Relaxed surfaces of Cu4TiS4 (I-42m)

Miller indices refer to the conventional cell with roughly a = 5.4 Å, c = 10.5 Å. A slab's termination, or an adsorbate's site, needn't be the most stable one. Unless it was free, the lattice is the bulk crystal's, which may come from another functional.

A (001) slab (12 Cu, 12 S and 3 Ti atoms), relaxed in r2SCAN:
27
Lattice="5.4131 0 0 0 5.4131 0 0 0 30.347" pbc="T T F"
S 1.404 1.404 8.538
S 4.009 4.009 8.538
Cu 0 0 9.612
Cu 2.707 0 9.853
Cu 0 2.707 9.853
Ti 2.707 2.707 9.855
S 4.015 1.398 11.241
S 1.398 4.015 11.241
Cu 0 0 12.433
Cu 2.707 2.707 12.659
S 1.32 1.32 13.851
S 4.093 4.093 13.851
Ti 0 0 15.174
Cu 2.707 0 15.174
Cu 0 2.707 15.174
S 4.093 1.32 16.496
S 1.32 4.093 16.496
Cu 2.707 2.707 17.688
Cu 0 0 17.914
S 1.398 1.398 19.106
S 4.015 4.015 19.106
Cu 2.707 0 20.494
Cu 0 2.707 20.494
Ti 2.707 2.707 20.492
Cu 0 0 20.735
S 4.009 1.404 21.809
S 1.404 4.009 21.809
